Relaxed surfaces of AlLi5Te4 (Pmmn)

Miller indices refer to the conventional cell with roughly a = 9.2 Å, b = 9.2 Å, c = 6.5 Å. A slab's termination, or an adsorbate's site, needn't be the most stable one. Unless it was free, the lattice is the bulk crystal's, which may come from another functional.

A (011) slab (4 Al, 20 Li and 16 Te atoms), relaxed in r2SCAN+rVV10:
40
Lattice="9.1294 0 0 0 11.048 0 0 0 24.3649" pbc="T T F"
Te 6.847 6.903 7.149
Li 6.847 4.226 7.858
Te 0.2 3.318 8.224
Te 4.364 3.318 8.224
Li 0.061 6.054 8.221
Li 4.504 6.054 8.221
Li 4.751 0.637 8.398
Li 8.943 0.637 8.398
Te 2.282 10.87 9.281
Al 2.282 2.431 9.546
Al 6.847 7.816 9.563
Te 6.847 10.458 9.716
Te 4.639 7.018 10.777
Te 9.055 7.018 10.777
Li 4.77 4.206 10.881
Li 8.924 4.206 10.881
Li 0.325 9.778 10.902
Li 4.24 9.778 10.902
Te 2.282 3.354 12.006
Li 2.282 6.127 12.011
Li 6.847 0.289 12.354
Te 6.847 3.061 12.358
Li 0.206 2.21 13.484
Li 4.359 2.21 13.484
Li 4.89 7.686 13.463
Li 8.804 7.686 13.463
Te 0.075 10.446 13.588
Te 4.49 10.446 13.588
Te 2.282 7.006 14.649
Al 6.847 3.984 14.819
Al 2.282 9.647 14.801
Te 6.847 6.594 15.084
Li 0.186 5.779 15.966
Li 4.378 5.779 15.966
Li 4.626 0.362 16.144
Li 9.068 0.362 16.144
Te 4.765 3.098 16.141
Te 8.929 3.098 16.141
Li 2.282 2.19 16.507
Te 2.282 10.56 17.216

A (101) slab (4 Al, 20 Li and 16 Te atoms), relaxed in r2SCAN+rVV10:
40
Lattice="8.8741 0 0 0 11.2541 0 0 0 24.6221" pbc="T T F"
Te 6.656 1.629 6.983
Li 4.841 3.162 8.197
Li 8.47 3.162 8.197
Li 4.563 8.562 8.325
Li 8.748 8.562 8.325
Te 0.051 5.838 8.496
Te 4.386 5.838 8.496
Al 6.656 0.871 9.408
Te 2.219 9.299 9.537
Li 2.219 0.785 9.7
Al 2.219 6.631 9.709
Li 6.656 6.679 9.832
Te 6.656 9.503 9.824
Te 4.507 1.792 10.687
Te 8.804 1.792 10.687
Li 4.477 4.586 11.099
Li 8.834 4.586 11.099
Li 0.094 10.187 11.199
Li 4.343 10.187 11.199
Te 2.219 5.814 12.185
Te 6.656 5.73 12.437
Li 4.531 1.358 13.423
Li 8.78 1.358 13.423
Li 0.04 6.958 13.523
Li 4.397 6.958 13.523
Te 0.07 9.753 13.935
Te 4.367 9.753 13.935
Te 2.219 2.041 14.799
Li 2.219 4.866 14.79
Al 6.656 4.914 14.913
Li 6.656 10.759 14.922
Te 6.656 2.246 15.085
Al 2.219 10.674 15.214
Te 4.488 5.707 16.126
Te 8.823 5.707 16.126
Li 0.126 2.983 16.297
Li 4.311 2.983 16.297
Li 0.404 8.383 16.425
Li 4.033 8.383 16.425
Te 2.219 9.916 17.639

A (021) slab (6 Al, 30 Li and 24 Te atoms), relaxed in r2SCAN+rVV10:
60
Lattice="9.1294 0 0 0 15.874 0 0 0 23.6185" pbc="T T F"
Li 4.712 6.317 7.508
Li 8.982 6.317 7.508
Li 4.73 14.168 7.457
Li 8.964 14.168 7.457
Te 2.282 5.249 7.687
Te 2.282 13.124 7.948
Te 0.009 9.052 7.99
Te 4.556 9.052 7.99
Te 0.17 0.875 8.1
Te 4.394 0.875 8.1
Al 6.847 10.064 8.104
Li 6.847 1.908 8.209
Te 6.847 4.664 8.199
Te 6.847 12.614 8.406
Li 0.509 3.578 8.837
Li 4.056 3.578 8.837
Al 2.282 15.521 9.037
Li 2.282 7.504 9.087
Li 0.438 11.571 9.231
Li 4.127 11.571 9.231
Al 6.847 4.762 10.808
Li 4.756 8.757 10.834
Li 8.938 8.757 10.834
Li 4.786 0.863 10.882
Li 8.908 0.863 10.882
Li 6.847 12.53 11.21
Te 4.665 3.581 11.658
Te 9.029 3.581 11.658
Te 2.282 15.582 11.664
Te 6.847 7.191 11.801
Te 2.282 7.692 11.817
Te 0.101 11.302 11.961
Te 4.464 11.302 11.961
Te 6.847 15.175 11.954
Li 2.282 2.353 12.408
Li 0.221 14.019 12.737
Li 4.343 14.019 12.737
Li 0.191 6.126 12.784
Li 4.374 6.126 12.784
Al 2.282 10.121 12.81
Li 5.002 3.311 14.387
Li 8.692 3.311 14.387
Li 6.847 7.379 14.531
Al 6.847 15.236 14.581
Li 5.074 11.305 14.781
Li 8.62 11.305 14.781
Te 2.282 2.269 15.213
Te 2.282 10.218 15.419
Li 2.282 12.974 15.41
Al 2.282 4.819 15.515
Te 4.735 14.008 15.518
Te 8.959 14.008 15.518
Te 4.573 5.83 15.628
Te 9.121 5.83 15.628
Te 6.847 1.758 15.671
Te 6.847 9.634 15.931
Li 0.147 8.566 16.111
Li 4.418 8.566 16.111
Li 0.165 0.715 16.161
Li 4.399 0.715 16.161

A (100) slab (4 Al, 20 Li and 16 Te atoms), relaxed in r2SCAN+rVV10 with the first 20 atoms held:
40
Lattice="6.5809 0 0 0 8.8741 0 0 0 30.5159" pbc="T T F"
Li 1.941 2.219 11.695
Te 0.289 4.439 11.695
Al 1.717 6.656 11.695
Te 0.289 8.872 11.695
Li 4.951 4.545 13.698
Li 4.951 8.766 13.698
Te 3.145 6.656 13.91
Te 3.436 2.219 14.044
Li 1.63 0.108 14.256
Li 1.63 4.329 14.256
Te 6.292 0.002 16.259
Al 4.864 2.219 16.259
Te 6.292 4.435 16.259
Li 4.64 6.656 16.259
Li 1.63 0.108 18.262
Li 1.63 4.329 18.262
Te 3.436 2.219 18.475
Te 3.145 6.656 18.609
Li 4.951 4.545 18.821
Li 4.951 8.766 18.821
Te 6.301 4.45 7.103
Te 6.301 8.862 7.103
Li 4.697 6.656 7.206
Al 5.305 2.219 7.643
Li 1.608 0.056 9.101
Li 1.608 4.381 9.101
Te 3.387 2.219 9.332
Te 3.148 6.656 9.504
Li 4.971 4.582 9.667
Li 4.971 8.729 9.667
Te 0.305 4.447 20.811
Al 1.733 6.656 20.836
Te 0.305 8.864 20.811
Li 2.039 2.219 20.937
Li 4.649 0.01 22.373
Li 4.649 4.427 22.373
Te 3.148 6.656 23.033
Li 1.776 0.159 23.201
Li 1.776 4.278 23.201
Te 3.449 2.219 23.274

A (100) slab (4 Al, 20 Li and 16 Te atoms), relaxed in r2SCAN+rVV10:
40
Lattice="6.5809 0 0 0 8.8741 0 0 0 32.3849" pbc="T T F"
Te 3.032 6.656 6.963
Li 4.864 5.023 7.855
Li 4.864 8.289 7.855
Al 1.795 6.656 9.217
Te 0.323 4.476 9.425
Te 0.323 8.835 9.425
Li 1.725 2.219 9.512
Li 5.011 4.535 11.42
Li 5.011 8.776 11.42
Te 3.231 6.656 11.461
Te 3.435 2.219 11.698
Li 1.651 0.027 11.942
Li 1.651 4.41 11.942
Te 6.284 0.015 13.941
Al 4.865 2.219 13.91
Te 6.284 4.422 13.941
Li 4.62 6.656 13.889
Li 1.634 0.097 15.92
Li 1.634 4.34 15.92
Te 3.424 2.219 16.098
Te 3.157 6.656 16.286
Li 4.947 4.534 16.464
Li 4.947 8.777 16.464
Te 0.297 4.452 18.444
Te 0.297 8.859 18.444
Li 1.961 2.219 18.496
Al 1.716 6.656 18.475
Li 4.93 4.464 20.443
Li 4.93 8.848 20.443
Te 3.146 6.656 20.687
Te 3.35 2.219 20.924
Li 1.57 0.098 20.965
Li 1.57 4.339 20.965
Li 4.856 6.656 22.873
Te 6.258 0.039 22.96
Te 6.258 4.398 22.96
Al 4.786 2.219 23.168
Li 1.716 0.586 24.53
Li 1.716 3.852 24.53
Te 3.549 2.219 25.422

A (110) slab (6 Al, 30 Li and 24 Te atoms), relaxed in r2SCAN+rVV10 with the first 26 atoms held:
60
Lattice="6.5809 0 0 0 12.7317 0 0 0 33.3499" pbc="T T F"
Li 4.951 3.328 13.221
Li 1.63 9.694 13.221
Li 1.941 0.271 13.493
Li 4.64 6.637 13.493
Li 1.63 3.579 13.765
Li 4.951 9.945 13.765
Te 3.436 1.955 15.131
Te 6.292 5.089 15.086
Te 3.145 8.321 15.131
Te 0.289 11.455 15.086
Li 4.951 0.086 16.557
Li 1.63 6.452 16.557
Al 4.864 3.544 16.675
Al 1.717 9.91 16.675
Li 1.63 0.636 16.792
Li 4.951 7.002 16.792
Te 3.436 5.133 18.219
Te 3.145 11.498 18.219
Te 6.292 1.999 18.264
Te 0.289 8.365 18.264
Li 1.63 3.509 19.585
Li 4.951 9.875 19.585
Li 4.64 0.451 19.857
Li 1.941 6.817 19.857
Li 4.951 3.76 20.129
Li 1.63 10.125 20.129
Li 3.671 11.424 8.019
Te 0.292 4.857 8.632
Te 3.377 8.449 8.676
Te 3.259 1.681 8.758
Te 6.371 11.355 8.831
Li 5.015 6.461 9.925
Li 5.054 3.371 9.964
Al 1.727 3.328 10.104
Li 1.701 6.644 10.128
Li 1.543 9.739 10.181
Li 1.603 0.147 10.263
Al 4.926 9.736 10.28
Li 4.974 0.368 10.488
Te 3.285 4.887 11.689
Te 0.282 1.912 11.903
Te 6.373 8.191 11.866
Te 3.359 11.263 11.86
Te 6.299 11.542 21.447
Te 3.222 2.191 21.489
Te 0.208 5.263 21.484
Te 3.295 8.567 21.661
Li 1.607 0.354 22.862
Li 4.978 0.575 23.087
Al 1.655 3.718 23.07
Li 5.038 3.715 23.168
Li 4.88 6.81 23.221
Al 4.854 10.126 23.246
Li 1.566 6.992 23.425
Li 1.527 10.083 23.386
Te 0.21 2.099 24.518
Te 3.322 11.773 24.592
Te 3.204 5.005 24.674
Te 6.289 8.597 24.718
Li 2.91 2.03 25.331
